Relaxed structures from a DFT study of interstitial O near the interface of Si4O5N2 on Si(001)

They can include metastable forms and reference structures, such as a clean host or a free molecule. Learned potentials proposed many of the starting structures, and made any amorphous part.

A periodic cell (H6N22O55Si154), relaxed in r2SCAN:
237
Lattice="11.5491 0 0 0 11.5491 0 -0.5436 -0.5228 28.8671" pbc="T T T"
O 10.896 7.299 0.149
Si 9.217 4.069 0.299
O 0.434 11.231 0.305
O 3.332 11.291 0.349
O 5.16 6.045 0.56
Si 4.584 7.559 0.628
Si 10.343 11.245 0.553
Si 4.978 11.268 0.642
Si 2.175 3.582 0.666
O 9.3 2.54 0.78
Si 5.177 3.299 0.785
Si 9.449 7.409 0.99
Si 2.287 7.586 1.016
Si 1.872 11.308 1.137
O 5.572 8.075 1.818
Si 9.58 1.47 1.988
Si 5.468 5.242 2.003
Si 1.817 5.53 2.041
Si 9.569 9.477 2.001
Si 5.502 1.481 2.123
Si 1.841 1.808 2.217
Si 9.392 5.465 2.175
Si 5.566 9.658 2.293
Si 1.85 9.397 2.413
Si 7.57 1.626 3.34
Si 11.408 5.523 3.408
Si 7.404 5.551 3.382
Si 7.63 9.607 3.419
Si 11.399 1.807 3.471
Si 3.673 5.559 3.51
Si 11.366 9.408 3.541
Si 3.706 1.716 3.617
Si 3.726 9.545 3.756
Si 7.51 3.61 4.737
Si 7.513 7.551 4.702
Si 11.363 7.449 4.823
Si 11.381 11.396 4.822
Si 3.712 3.674 4.91
Si 11.393 3.683 4.871
Si 3.72 7.495 4.891
Si 7.563 11.411 4.884
Si 3.654 11.438 5.05
Si 9.415 7.5 6.145
Si 5.654 3.648 6.217
Si 1.762 3.674 6.242
Si 9.425 3.678 6.17
Si 1.749 7.503 6.194
Si 5.66 7.519 6.197
Si 9.484 11.412 6.217
Si 1.69 11.404 6.272
Si 5.643 11.386 6.263
Si 1.721 9.444 7.547
Si 9.451 9.447 7.524
Si 5.632 1.747 7.605
Si 1.734 1.765 7.615
Si 9.462 1.773 7.58
Si 1.76 5.608 7.594
Si 5.658 5.596 7.565
Si 9.427 5.604 7.553
Si 5.617 9.44 7.575
Si 3.685 1.74 8.93
Si 3.709 5.615 8.932
Si 11.364 5.616 8.935
Si 3.652 9.464 8.891
Si 7.544 9.47 8.923
Si 11.366 9.466 8.912
Si 7.543 1.745 8.953
Si 11.375 1.766 8.963
Si 7.542 5.611 8.961
Si -0.168 -0.175 10.315
Si 3.664 -0.185 10.288
Si 7.529 -0.174 10.327
Si -0.168 3.682 10.302
Si 3.69 3.661 10.273
Si 7.528 3.667 10.287
Si -0.167 7.572 10.283
Si 3.665 7.575 10.275
Si 7.537 7.566 10.293
Si 9.443 3.636 11.625
Si 1.775 3.65 11.644
Si 5.604 3.676 11.639
Si 9.469 7.599 11.638
Si 5.589 7.651 11.623
Si 1.768 -0.179 11.692
Si 5.569 -0.168 11.668
Si 9.462 -0.162 11.688
Si 1.75 7.549 11.669
Si 9.484 5.607 12.848
Si 5.54 5.687 12.857
Si 5.566 1.751 13.024
Si 1.756 5.578 12.973
Si 1.748 1.749 13.065
Si 9.447 1.755 13.062
Si 1.805 9.458 13.088
Si 5.619 9.52 13.12
Si 9.452 9.491 13.083
Si 7.52 5.774 14.047
Si -0.213 5.436 14.257
Si 3.695 5.671 14.315
Si -0.182 1.711 14.447
Si 7.483 1.724 14.388
Si 3.675 1.812 14.442
Si -0.151 9.423 14.409
Si 3.714 9.462 14.534
Si 7.559 9.629 14.523
Si 7.328 3.859 15.29
Si -0.126 7.364 15.531
Si 7.53 7.551 15.592
Si -0.185 -0.229 15.819
Si 3.735 -0.096 15.824
Si -0.267 3.614 15.844
Si 3.608 3.808 15.755
Si 3.732 7.476 15.875
Si 7.623 -0.009 16.068
Si 9.063 3.863 16.756
Si 5.619 4.454 16.799
Si 9.485 7.086 16.778
Si 5.776 6.806 16.948
Si 1.683 6.884 16.931
Si 1.747 0.189 17.03
H 1.733 1.688 17.035
Si 1.698 4.378 17.071
Si 5.579 -0.029 17.319
N 9.279 5.433 17.419
Si 9.682 -0.024 17.488
O 8.297 2.766 17.787
O 1.371 7.855 18.227
O 5.356 10.123 18.217
O 6.036 3.971 18.348
N 5.646 1.358 18.437
N 9.77 7.64 18.416
O 6.272 6.989 18.507
O 9.486 10.243 18.464
O 10.232 1.133 18.55
Si 6.894 2.617 18.613
O 1.97 3.724 18.56
Si 9.687 6.015 18.954
Si 1.835 -0.037 19.364
Si 9.386 8.944 19.421
O 11.117 5.447 19.467
N 3.551 -0.089 19.622
O 3.41 8.681 19.573
Si 4.42 9.955 19.56
Si 1.8 8.387 19.686
Si 4.53 1.336 19.797
Si 7.123 7.084 19.886
N 1.034 1.502 19.964
Si 1.91 3.055 20.04
N 7.792 8.687 20.003
N 1.174 10.002 20.043
Si 10.856 1.335 20.056
O 7.39 2.358 20.122
N 8.468 5.944 20.129
N 3.476 2.545 20.573
O 1.346 7.116 20.677
O 7.553 -0.265 20.775
Si 0.43 5.72 20.822
O 10.367 9.03 20.765
O 5.411 9.728 20.817
O 10.595 0.001 20.923
O 10.136 2.51 20.922
H 6.129 6.865 20.936
O 1.309 4.311 20.984
Si 7.019 9.78 21.052
Si 7.037 1.211 21.235
Si -0.107 10.2 21.178
N 5.358 1.173 21.349
Si 8.996 5.678 21.738
N 10.731 5.914 22.028
H 2.889 0.554 22.093
Si 3.873 1.638 22.077
O 8.609 4.187 22.231
Si 9.23 2.699 22.282
O 7.977 1.673 22.465
O 8.084 6.739 22.56
O 7.344 9.333 22.588
O 0.56 10.374 22.656
O 5.638 7.523 23.35
Si 7.232 7.886 23.31
O 3.95 2.083 23.644
O 10.125 2.489 23.599
H 1.242 4.801 23.714
Si 10.946 6.231 23.712
O 10.782 7.813 24.081
Si 1.017 10.925 24.138
H 7.068 4.443 24.322
N 0.867 5.554 24.276
O 3.23 8.202 24.318
O 2.524 -0.036 24.359
O 9.635 5.595 24.452
O 0.053 0.592 24.558
Si 4.704 7.61 24.668
Si 3.579 1.078 24.912
N 7.831 7.829 24.912
Si 10.525 1.716 24.957
N 7.082 5.035 25.14
N 0.876 9.546 25.13
O 4.568 6.116 25.33
Si 8.367 6.161 25.299
O 4.915 0.326 25.436
Si 10.906 8.82 25.356
Si 2.207 8.584 25.539
O 9.793 9.982 25.46
O 9.297 0.993 25.735
N 5.383 8.702 25.816
O -0.392 2.839 25.921
Si 1.356 5.636 25.929
Si 7.065 8.914 26.036
N 7.294 10.64 26.046
O 3 1.991 26.116
Si 5.696 5.231 26.126
O 1.844 7.15 26.203
Si 8.929 11.071 26.316
O 2.438 4.514 26.366
Si 5.946 0 26.666
N 5.038 3.757 26.739
O 10.895 7.987 26.737
O 2.967 9.463 26.652
N 8.854 6.253 26.917
Si 3.365 3.337 26.982
N 0.014 5.348 26.959
Si 4.46 9.175 27.172
O 6.494 1.405 27.274
Si -0.383 3.711 27.276
O 6.253 6.151 27.355
Si 10.449 6.573 27.404
O 7.449 8.457 27.558
Si 6.036 2.862 27.862
Si 7.6 6.862 27.923
N 5.118 10.605 27.892
O 9.229 10.973 27.914
O 9.769 3.778 28.03
O 4.363 7.959 28.221
O 0.599 2.93 28.286
O 7.309 3.747 28.314
H 1.196 7.318 28.541
N 3.151 3.005 28.698

A periodic cell (H6N22O55Si154, charge +1, net moment 1 μB), relaxed in r2SCAN:
237
Lattice="11.5491 0 0 0 11.5491 0 -0.5436 -0.5228 28.8671" pbc="T T T"
O 10.874 7.235 0.157
O 3.298 11.333 0.341
O 0.388 11.354 0.315
Si 10.289 11.404 0.487
Si 2.231 3.575 0.649
Si 9.13 3.768 0.588
O 5.15 6 0.631
Si 4.561 7.511 0.639
Si 4.939 11.211 0.581
Si 5.153 3.367 0.995
Si 9.426 7.421 0.97
Si 2.261 7.585 0.996
Si 1.837 11.356 1.12
Si 9.581 1.765 1.835
O 5.541 8.058 1.83
Si 9.546 9.553 1.945
Si 5.628 1.429 2.031
Si 1.804 5.535 2.031
Si 5.482 5.333 2.126
Si 1.86 1.844 2.223
Si 9.344 5.492 2.206
Si 5.528 9.646 2.283
Si 1.813 9.416 2.372
Si 7.637 1.709 3.291
Si 11.38 1.864 3.411
Si 11.384 5.546 3.399
Si 7.618 9.649 3.382
Si 3.773 1.783 3.54
Si 3.623 5.593 3.546
Si 7.418 5.619 3.468
Si 11.33 9.455 3.5
Si 3.684 9.573 3.728
Si 7.505 7.63 4.729
Si 7.597 -0.08 4.83
Si 7.503 3.647 4.754
Si 11.356 7.493 4.796
Si 11.382 11.447 4.776
Si 3.718 3.696 4.914
Si 11.385 3.709 4.857
Si 3.698 7.544 4.902
Si 3.691 -0.062 4.995
Si 9.42 7.542 6.14
Si 1.707 -0.085 6.215
Si 9.498 -0.103 6.192
Si 1.756 3.686 6.227
Si 5.652 3.676 6.227
Si 9.428 3.703 6.168
Si 1.727 7.544 6.186
Si 5.645 7.569 6.199
Si 5.672 11.435 6.22
Si 9.428 5.635 7.54
Si 1.733 9.499 7.517
Si 9.461 9.487 7.512
Si 1.734 1.788 7.607
Si 5.631 1.772 7.6
Si 9.463 1.796 7.572
Si 1.754 5.634 7.572
Si 5.652 5.635 7.559
Si 5.622 9.495 7.559
Si 3.684 1.758 8.924
Si 7.545 1.764 8.944
Si 3.702 5.641 8.917
Si 7.542 5.639 8.948
Si 11.364 5.639 8.921
Si 3.657 9.504 8.875
Si 7.549 9.501 8.907
Si 11.378 9.506 8.893
Si 11.374 1.783 8.954
Si -0.164 -0.152 10.31
Si 3.664 -0.16 10.289
Si 7.532 -0.152 10.32
Si -0.166 3.703 10.287
Si 3.688 3.686 10.259
Si 7.528 3.69 10.272
Si -0.157 7.599 10.258
Si 3.666 7.602 10.255
Si 7.539 7.592 10.275
Si 9.445 3.65 11.611
Si 1.774 3.667 11.636
Si 5.604 3.692 11.627
Si 9.475 7.62 11.617
Si 5.592 7.668 11.61
Si 1.767 -0.163 11.691
Si 5.573 -0.155 11.665
Si 9.464 -0.148 11.679
Si 1.753 7.571 11.655
Si 9.49 5.624 12.828
Si 5.537 5.701 12.845
Si 5.567 1.768 13.016
Si 9.45 1.766 13.049
Si 1.759 5.598 12.957
Si 1.75 1.764 13.057
Si 1.807 9.47 13.083
Si 5.619 9.529 13.112
Si 9.455 9.502 13.071
Si 7.526 5.781 14.038
Si -0.211 5.444 14.248
Si 3.694 5.682 14.313
Si -0.182 1.713 14.443
Si 7.488 1.727 14.383
Si 3.675 1.818 14.439
Si -0.152 9.428 14.406
Si 3.716 9.467 14.531
Si 7.563 9.632 14.516
Si 7.327 3.864 15.277
Si -0.122 7.367 15.526
Si 7.531 7.553 15.583
Si 3.61 3.813 15.745
Si -0.184 -0.228 15.814
Si 3.731 -0.093 15.819
Si -0.26 3.619 15.831
Si 3.733 7.481 15.877
Si 7.622 -0.009 16.061
Si 9.063 3.858 16.755
Si 5.624 4.45 16.798
Si 9.488 7.081 16.78
Si 5.782 6.806 16.948
Si 1.681 6.882 16.939
Si 1.745 0.175 17.038
H 1.724 1.674 17.035
Si 1.704 4.371 17.078
Si 5.574 -0.035 17.319
N 9.29 5.426 17.407
Si 9.684 -0.033 17.496
O 8.294 2.758 17.77
O 1.355 7.845 18.23
O 5.351 10.107 18.192
O 6.042 3.956 18.337
N 5.644 1.346 18.433
N 9.769 7.632 18.409
O 10.234 1.121 18.55
O 6.289 6.976 18.497
O 9.476 10.227 18.452
Si 6.896 2.598 18.616
O 1.982 3.694 18.55
Si 9.696 6.004 18.955
Si 1.838 -0.06 19.378
Si 9.38 8.932 19.423
O 11.129 5.441 19.458
O 3.407 8.659 19.544
Si 4.418 9.932 19.542
N 3.556 -0.108 19.607
Si 1.799 8.366 19.694
Si 4.536 1.315 19.807
Si 7.132 7.062 19.89
N 1.039 1.478 19.958
Si 1.918 3.029 20.04
N 7.79 8.667 20.004
Si 10.861 1.317 20.064
O 7.401 2.322 20.113
N 8.476 5.923 20.119
N 1.181 9.982 20.059
N 3.478 2.514 20.579
O 1.348 7.092 20.678
O 7.55 -0.298 20.783
Si 0.433 5.692 20.829
O 10.368 9.009 20.757
O 5.403 9.702 20.797
O 10.6 -0.023 20.918
O 10.149 2.493 20.922
H 6.122 6.833 20.922
O 1.316 4.285 20.97
Si 7.007 9.751 21.06
Si 7.051 1.185 21.245
Si -0.109 10.175 21.19
N 5.368 1.154 21.353
Si 8.994 5.646 21.738
N 10.739 5.851 22.038
H 2.908 0.501 22.088
Si 3.878 1.601 22.088
O 8.607 4.156 22.202
Si 9.243 2.683 22.29
O 8.009 1.635 22.46
O 8.093 6.738 22.524
O 7.291 9.286 22.594
O 0.534 10.328 22.677
O 5.592 7.456 23.33
Si 7.188 7.824 23.296
O 10.167 2.49 23.593
O 3.921 2.031 23.659
Si 10.941 6.102 23.738
H 1.125 4.544 23.798
O 10.828 7.688 24.104
Si 0.981 10.873 24.168
N 0.819 5.346 24.334
O 3.164 8.108 24.311
O 2.491 -0.091 24.386
O 9.595 5.524 24.451
O 0.048 0.565 24.578
Si 4.651 7.535 24.641
Si 3.565 1.011 24.916
Si 10.458 1.653 24.942
N 7.789 7.775 24.898
N 6.984 5.096 24.997
H 7.349 4.122 25.088
N 0.834 9.479 25.151
Si 8.315 6.109 25.27
O 4.887 0.209 25.392
O 4.512 6.084 25.384
Si 10.881 8.713 25.364
O 9.223 0.815 25.528
Si 2.135 8.458 25.535
O 9.727 9.829 25.462
N 5.333 8.626 25.787
Si 1.313 5.466 25.988
Si 7.014 8.84 26.017
N 7.231 10.56 26.049
O 10.996 2.69 26.051
Si 5.694 5.216 26.109
O 3.07 1.927 26.165
O 7.805 2.954 26.23
O 1.744 7.016 26.176
Si 8.872 10.977 26.233
O 2.479 4.437 26.481
Si 5.854 -0.123 26.663
N 5.157 3.689 26.748
O 2.893 9.294 26.685
O 10.872 7.884 26.753
N 8.819 6.158 26.911
Si 3.502 3.271 26.994
N -0.058 5.195 27.029
Si 4.405 9.036 27.145
Si 6.627 2.771 27.198
Si -0.511 3.569 27.39
O 6.23 6.04 27.436
Si 10.41 6.473 27.408
O 6.148 1.229 27.491
O 7.404 8.384 27.539
O 9.208 11.015 27.836
Si 7.579 6.797 27.912
N 5.048 10.45 27.867
O 4.36 7.828 28.201
O 0.658 2.873 28.288
O 9.716 3.523 28.323
H 1.184 7.291 28.512
N 3.293 2.969 28.749
O 7.046 3.211 28.809

A periodic cell (H6N22O55Si154), relaxed in r2SCAN:
237
Lattice="11.5491 0 0 0 11.5491 0 -0.5436 -0.5228 28.8671" pbc="T T T"
O 10.869 7.293 0.126
O 3.273 11.304 0.314
Si 9.139 3.849 0.398
O 0.355 11.421 0.375
Si 10.25 11.375 0.456
O 5.15 6.023 0.578
Si 4.561 7.53 0.644
Si 4.917 11.243 0.615
Si 2.185 3.573 0.684
Si 5.171 3.28 0.793
Si 9.435 7.408 0.99
Si 2.262 7.575 1.016
Si 1.832 11.36 1.148
Si 9.262 1.773 1.558
O 5.542 8.066 1.831
Si 5.473 5.224 2.019
Si 9.548 9.541 1.96
Si 5.455 1.453 2.111
Si 1.799 5.524 2.051
Si 9.39 5.441 2.176
Si 1.959 1.824 2.274
Si 5.529 9.658 2.277
Si 1.811 9.414 2.377
O 10.501 2.302 2.498
Si 7.513 1.684 3.227
Si 11.399 5.528 3.432
Si 7.409 5.575 3.387
Si 7.614 9.629 3.383
Si 3.669 5.555 3.511
Si 11.337 9.441 3.516
Si 0.085 1.91 3.616
Si 3.768 1.715 3.673
Si 3.688 9.559 3.736
Si 7.527 3.624 4.71
Si 7.51 7.582 4.689
Si 7.586 -0.086 4.805
Si 11.356 7.48 4.808
Si 11.39 11.423 4.816
Si 3.745 3.692 4.936
Si 3.712 7.508 4.877
Si -0.068 3.76 4.99
Si 3.664 11.427 5.068
Si 9.412 7.52 6.134
Si 9.481 -0.111 6.191
Si 5.694 3.667 6.223
Si 9.44 3.685 6.167
Si 1.746 7.528 6.187
Si 5.658 7.542 6.182
Si 5.68 11.405 6.234
Si 1.837 3.724 6.324
Si 1.696 11.425 6.28
Si 9.43 5.62 7.543
Si 1.729 9.463 7.55
Si 9.45 9.47 7.507
Si 1.751 1.778 7.635
Si 5.647 1.756 7.595
Si 9.468 1.783 7.577
Si 5.676 5.622 7.561
Si 1.792 5.663 7.633
Si 5.638 9.463 7.56
Si 3.706 1.745 8.935
Si 11.369 5.629 8.933
Si 3.67 9.483 8.881
Si 7.554 9.479 8.919
Si 11.366 9.479 8.903
Si -0.17 1.774 8.964
Si 7.552 1.75 8.951
Si 3.741 5.646 8.951
Si 7.554 5.628 8.961
Si -0.163 -0.169 10.314
Si 3.677 -0.178 10.291
Si 7.537 -0.168 10.326
Si -0.164 3.691 10.298
Si 3.702 3.673 10.27
Si 7.533 3.675 10.281
Si -0.165 7.584 10.278
Si 3.69 7.601 10.283
Si 7.549 7.578 10.294
Si 9.447 3.639 11.622
Si 1.782 3.653 11.638
Si 5.612 3.679 11.639
Si 9.477 7.604 11.641
Si 5.606 7.662 11.632
Si 1.775 -0.177 11.688
Si 5.579 -0.168 11.671
Si 9.468 -0.161 11.687
Si 1.759 7.556 11.66
Si 9.489 5.607 12.847
Si 5.547 5.69 12.857
Si 5.571 1.751 13.023
Si 1.761 5.581 12.964
Si 1.753 1.749 13.061
Si 9.45 1.755 13.059
Si 1.811 9.459 13.085
Si 5.629 9.523 13.127
Si 9.458 9.492 13.084
Si 7.525 5.767 14.049
Si -0.208 5.43 14.252
Si 3.698 5.667 14.311
Si -0.178 1.703 14.443
Si 7.486 1.716 14.386
Si 3.679 1.806 14.44
Si -0.144 9.416 14.406
Si 3.718 9.456 14.533
Si 7.566 9.624 14.527
Si 7.328 3.849 15.289
Si -0.125 7.356 15.529
Si 7.529 7.544 15.592
Si 3.61 3.801 15.75
Si -0.185 -0.24 15.816
Si 3.734 -0.105 15.822
Si -0.265 3.605 15.84
Si 3.73 7.468 15.873
Si 7.621 -0.018 16.069
Si 9.062 3.846 16.753
Si 5.621 4.438 16.8
Si 9.484 7.075 16.773
Si 5.773 6.792 16.941
Si 1.682 6.868 16.929
Si 1.745 0.173 17.029
H 1.732 1.671 17.043
Si 1.7 4.362 17.069
Si 5.575 -0.048 17.32
N 9.276 5.419 17.407
Si 9.676 -0.045 17.482
O 8.297 2.754 17.792
O 1.362 7.831 18.229
O 5.35 10.102 18.215
O 6.034 3.949 18.35
N 5.643 1.336 18.441
N 9.763 7.622 18.414
O 10.23 1.11 18.543
O 6.262 6.972 18.502
O 9.469 10.224 18.461
Si 6.893 2.594 18.617
O 1.975 3.7 18.555
Si 9.682 5.994 18.944
Si 1.832 -0.064 19.363
Si 9.373 8.924 19.419
O 11.113 5.423 19.452
N 3.547 -0.114 19.622
O 3.4 8.655 19.57
Si 4.413 9.928 19.557
Si 1.79 8.361 19.688
Si 4.528 1.31 19.802
Si 7.115 7.055 19.879
Si 10.854 1.312 20.047
N 1.031 1.476 19.958
Si 1.908 3.027 20.034
N 7.783 8.656 20.006
N 1.167 9.978 20.044
O 7.389 2.318 20.123
N 8.458 5.911 20.113
N 3.469 2.514 20.577
O 1.33 7.088 20.678
O 7.543 -0.307 20.797
Si 0.419 5.686 20.813
O 10.354 9.009 20.761
O 5.398 9.695 20.816
O 10.59 -0.02 20.919
O 10.132 2.49 20.907
H 6.119 6.83 20.927
O 1.303 4.282 20.975
Si 7.004 9.738 21.063
Si 7.033 1.175 21.242
Si -0.118 10.176 21.174
N 5.353 1.148 21.357
Si 8.976 5.633 21.721
N 10.711 5.848 22.014
H 2.885 0.509 22.089
Si 3.86 1.602 22.08
O 8.585 4.144 22.218
Si 9.231 2.667 22.269
O 7.986 1.633 22.466
O 8.06 6.685 22.549
O 7.31 9.271 22.597
O 0.539 10.338 22.657
O 5.604 7.453 23.347
Si 7.198 7.817 23.307
O 3.91 2.046 23.649
O 10.149 2.471 23.576
H 1.177 4.681 23.746
Si 10.919 6.153 23.698
O 10.776 7.743 24.019
Si 0.989 10.873 24.145
H 7.022 4.381 24.299
N 0.817 5.455 24.29
O 3.181 8.11 24.322
O 2.496 -0.088 24.364
O 9.604 5.54 24.451
O 0.032 0.545 24.571
Si 4.663 7.531 24.663
Si 3.545 1.034 24.913
Si 10.488 1.666 24.932
N 7.794 7.747 24.912
N 7.049 4.956 25.13
N 0.837 9.482 25.123
O 4.537 6.039 25.328
Si 8.33 6.08 25.302
Si 10.861 8.748 25.293
O 9.744 9.911 25.325
O 4.888 0.284 25.418
Si 2.154 8.5 25.539
O 9.213 0.925 25.61
N 5.337 8.628 25.808
Si 1.29 5.546 25.948
O -0.477 2.752 25.966
Si 7.02 8.831 26.028
N 7.245 10.557 26.008
O 2.968 1.933 26.13
Si 5.668 5.156 26.121
O 1.76 7.072 26.201
Si 8.886 10.995 26.189
O 2.404 4.457 26.376
Si 5.91 -0.071 26.644
N 5.015 3.68 26.729
O 10.81 7.903 26.668
O 2.918 9.373 26.654
N 8.806 6.141 26.93
Si 3.337 3.283 26.989
N -0.053 5.247 26.991
Si 4.418 9.108 27.163
O 6.471 1.319 27.281
Si -0.426 3.601 27.336
O 6.221 6.067 27.358
Si 10.398 6.505 27.392
O 7.413 8.38 27.546
O 9.267 10.884 27.761
Si 6.009 2.786 27.852
Si 7.563 6.786 27.931
N 5.07 10.549 27.869
O 9.781 3.52 28.191
O 4.349 7.903 28.221
O 0.649 2.86 28.278
O 7.314 3.627 28.298
H 1.18 7.278 28.532
N 3.153 2.995 28.71

A periodic cell (H6N22O55Si154), relaxed in HSE06:
237
Lattice="11.5491 0 0 0 11.5491 0 -0.5436 -0.5228 28.8671" pbc="T T T"
O 10.889 7.274 0.141
Si 9.211 4.051 0.308
O 0.419 11.219 0.328
O 3.316 11.27 0.363
O 5.149 6.034 0.58
Si 4.573 7.545 0.649
Si 4.959 11.247 0.645
Si 10.33 11.231 0.57
Si 2.165 3.568 0.667
O 9.325 2.534 0.806
Si 5.155 3.291 0.787
Si 9.446 7.394 0.981
Si 2.278 7.565 1.04
Si 1.859 11.292 1.15
O 5.56 8.062 1.836
Si 9.577 1.454 2.006
Si 5.451 5.228 2.017
Si 9.564 9.458 2.007
Si 5.486 1.467 2.122
Si 1.81 5.508 2.058
Si 1.836 1.793 2.223
Si 9.379 5.458 2.177
Si 5.552 9.644 2.303
Si 1.838 9.38 2.426
Si 7.557 1.609 3.341
Si 7.394 5.535 3.389
Si 11.395 5.504 3.414
Si 7.622 9.589 3.422
Si 11.397 1.787 3.484
Si 3.662 5.543 3.524
Si 3.698 1.7 3.623
Si 11.354 9.39 3.551
Si 3.715 9.53 3.766
Si 7.502 3.591 4.739
Si 7.503 7.535 4.706
Si 11.354 7.429 4.829
Si 11.375 11.376 4.83
Si 3.705 3.656 4.918
Si 11.383 3.666 4.877
Si 3.71 7.48 4.899
Si 7.556 11.395 4.885
Si 3.646 11.423 5.057
Si 9.405 7.482 6.147
Si 5.648 3.63 6.221
Si 1.754 3.657 6.245
Si 9.414 3.66 6.172
Si 1.739 7.485 6.198
Si 5.652 7.503 6.2
Si 9.476 11.396 6.219
Si 1.682 11.387 6.278
Si 5.636 11.369 6.264
Si 1.714 9.427 7.549
Si 9.443 9.43 7.523
Si 1.725 1.748 7.616
Si 5.626 1.73 7.606
Si 9.454 1.756 7.582
Si 1.752 5.591 7.596
Si 5.65 5.58 7.566
Si 9.418 5.586 7.553
Si 5.61 9.425 7.576
Si 3.677 1.722 8.928
Si 3.702 5.599 8.931
Si 11.355 5.599 8.934
Si 3.645 9.448 8.89
Si 11.358 9.45 8.91
Si 7.537 9.454 8.922
Si 7.536 1.727 8.953
Si 11.366 1.749 8.963
Si 7.534 5.595 8.961
Si 3.683 3.644 10.269
Si 7.521 3.65 10.283
Si -0.175 3.666 10.298
Si -0.175 7.556 10.279
Si 3.657 7.559 10.272
Si 7.529 7.55 10.29
Si 3.657 11.348 10.286
Si -0.176 11.358 10.313
Si 7.523 11.358 10.326
Si 1.769 3.635 11.638
Si 9.437 3.62 11.619
Si 5.597 3.657 11.632
Si 5.581 7.636 11.617
Si 9.462 7.586 11.633
Si 1.76 -0.195 11.689
Si 5.562 -0.186 11.664
Si 9.456 -0.178 11.684
Si 1.741 7.534 11.664
Si 9.48 5.592 12.839
Si 5.533 5.669 12.844
Si 5.56 1.735 13.017
Si 1.75 5.564 12.964
Si 1.741 1.735 13.058
Si 9.44 1.74 13.055
Si 1.797 9.442 13.083
Si 5.612 9.503 13.115
Si 9.444 9.476 13.078
Si 7.512 5.758 14.03
Si -0.219 5.423 14.248
Si 3.691 5.654 14.302
Si -0.189 1.699 14.438
Si 7.477 1.708 14.379
Si 3.668 1.797 14.432
Si -0.159 9.408 14.404
Si 3.707 9.444 14.526
Si 7.551 9.614 14.517
Si 7.324 3.847 15.275
Si -0.132 7.348 15.526
Si 7.524 7.529 15.575
Si 3.602 3.793 15.739
Si -0.194 -0.239 15.807
Si 3.724 -0.112 15.812
Si -0.275 3.605 15.831
Si 3.732 7.453 15.859
Si 7.611 -0.022 16.059
Si 9.054 3.851 16.745
Si 5.613 4.438 16.779
Si 9.475 7.063 16.766
Si 5.777 6.787 16.936
Si 1.685 6.863 16.915
Si 1.737 0.189 17.014
H 1.723 1.689 16.998
Si 1.693 4.362 17.054
Si 5.562 -0.039 17.31
N 9.274 5.416 17.416
Si 9.672 -0.036 17.476
O 8.28 2.747 17.761
O 1.389 7.829 18.216
O 5.34 10.119 18.208
O 6.023 3.949 18.325
N 5.629 1.348 18.421
N 9.747 7.628 18.399
O 9.473 10.226 18.441
O 10.221 1.114 18.543
O 1.96 3.712 18.544
O 6.278 6.975 18.491
Si 6.88 2.599 18.593
Si 9.675 6.008 18.948
Si 1.827 -0.044 19.349
Si 9.377 8.935 19.405
O 11.104 5.45 19.465
N 3.54 -0.095 19.607
O 3.408 8.675 19.57
Si 4.411 9.951 19.552
Si 1.802 8.374 19.673
Si 4.518 1.329 19.783
N 1.025 1.492 19.945
Si 7.121 7.08 19.874
Si 10.85 1.316 20.046
Si 1.899 3.046 20.024
N 7.786 8.682 19.995
N 1.174 9.99 20.025
O 7.381 2.334 20.097
N 8.462 5.942 20.127
N 3.461 2.531 20.561
O 1.341 7.109 20.666
O 10.368 9.021 20.737
O 7.542 -0.278 20.789
Si 0.422 5.717 20.813
O 5.404 9.724 20.804
O 10.601 -0.019 20.908
O 10.13 2.478 20.926
H 6.12 6.865 20.921
O 1.299 4.306 20.964
Si 7.008 9.767 21.049
Si 7.023 1.203 21.221
Si -0.104 10.184 21.161
N 5.345 1.171 21.328
Si 8.992 5.671 21.734
N 10.726 5.914 22.023
H 2.883 0.534 22.078
Si 3.862 1.623 22.062
O 8.623 4.174 22.216
Si 9.222 2.68 22.279
O 7.952 1.676 22.451
O 8.064 6.716 22.557
O 7.322 9.305 22.579
O 0.556 10.355 22.642
O 5.62 7.503 23.349
Si 7.211 7.862 23.304
O 3.947 2.057 23.631
O 10.097 2.453 23.606
H 1.247 4.81 23.692
Si 10.934 6.219 23.709
O 10.768 7.795 24.09
Si 1.004 10.904 24.127
O 2.504 -0.041 24.347
H 7.062 4.418 24.329
N 0.848 5.533 24.273
O 3.222 8.173 24.322
O 9.618 5.585 24.437
O 0.03 0.56 24.552
Si 4.696 7.585 24.673
Si 3.571 1.06 24.901
N 7.807 7.81 24.906
Si 10.505 1.681 24.96
N 7.077 5.016 25.142
N 0.87 9.523 25.12
O 4.571 6.094 25.335
Si 8.355 6.148 25.289
O 4.895 0.295 25.433
Si 10.901 8.798 25.364
Si 2.196 8.555 25.538
O 9.78 9.947 25.49
O 9.284 0.954 25.74
N 5.367 8.677 25.824
O -0.417 2.799 25.934
Si 1.343 5.61 25.923
Si 7.048 8.891 26.037
O 3.005 1.98 26.105
Si 5.697 5.21 26.131
N 7.278 10.616 26.058
O 1.832 7.121 26.197
Si 8.914 11.04 26.334
O 2.428 4.492 26.356
Si 5.922 -0.028 26.668
N 5.032 3.741 26.746
O 10.906 7.959 26.739
O 2.952 9.426 26.655
N 0.001 5.318 26.949
N 8.852 6.243 26.904
Si 3.358 3.321 26.977
Si 4.443 9.147 27.18
O 6.455 1.379 27.279
Si -0.4 3.685 27.278
O 6.257 6.122 27.363
Si 10.445 6.549 27.399
O 7.437 8.433 27.553
Si 6.018 2.839 27.868
Si 7.602 6.843 27.914
N 5.096 10.579 27.895
O 9.213 10.952 27.931
O 9.757 3.772 28.037
O 4.349 7.944 28.241
O 0.581 2.92 28.298
O 7.3 3.7 28.328
H 1.192 7.279 28.561
N 3.136 2.993 28.694
